Relaxed structures from a DFT study of the gas-phase abstraction MoH2Cp2 + CH3 → MoHCp2 + CH4

They can include metastable forms and fragments. Learned potentials proposed many of the starting structures.

A free molecule (10 C, 11 H and 1 Mo atoms, doublet), relaxed in ωB97X-D3(BJ):
22
pbc="F F F"
Mo 0.124 0.017 -0.185
C 2.409 -0.025 0.327
H 3.205 0.04 -0.414
C 1.803 1.077 0.986
H 2.063 2.125 0.844
C 0.796 0.562 1.865
H 0.186 1.148 2.551
C 0.796 -0.872 1.74
H 0.187 -1.567 2.314
C 1.803 -1.226 0.783
H 2.063 -2.233 0.461
C -1.508 -1.039 -1.419
H -1.392 -2.039 -1.836
C -1.227 0.179 -2.092
H -0.845 0.268 -3.107
C -1.514 1.264 -1.221
H -1.401 2.32 -1.461
C -1.977 0.718 0.02
H -2.328 1.289 0.879
C -1.975 -0.716 -0.104
H -2.324 -1.426 0.644
H 1.056 0.135 -1.576

The reactants' complex (11 C, 15 H and 1 Mo atoms, doublet), relaxed in ωB97X-D3(BJ):
27
pbc="F F F"
Mo -0.217 -0.018 -0.632
C -1.113 -1.919 0.34
H -1.954 -1.901 1.03
C 0.259 -1.787 0.699
H 0.65 -1.694 1.71
C 1.018 -1.863 -0.516
H 2.104 -1.841 -0.585
C 0.114 -2.027 -1.617
H 0.375 -2.159 -2.665
C -1.202 -2.063 -1.07
H -2.123 -2.176 -1.637
C -0.211 2.107 -1.543
H -1.011 2.495 -2.168
C 0.924 1.376 -2.001
H 1.165 1.152 -3.038
C 1.713 1.065 -0.844
H 2.671 0.549 -0.851
C 1.059 1.594 0.318
H 1.417 1.553 1.345
C -0.126 2.241 -0.131
H -0.853 2.746 0.502
H -1.556 0.191 -1.612
H -1.468 0.395 0.4
C -0.402 0.494 3.637
H -0.107 1.445 4.088
H -0.504 -0.389 4.271
H -0.623 0.435 2.567
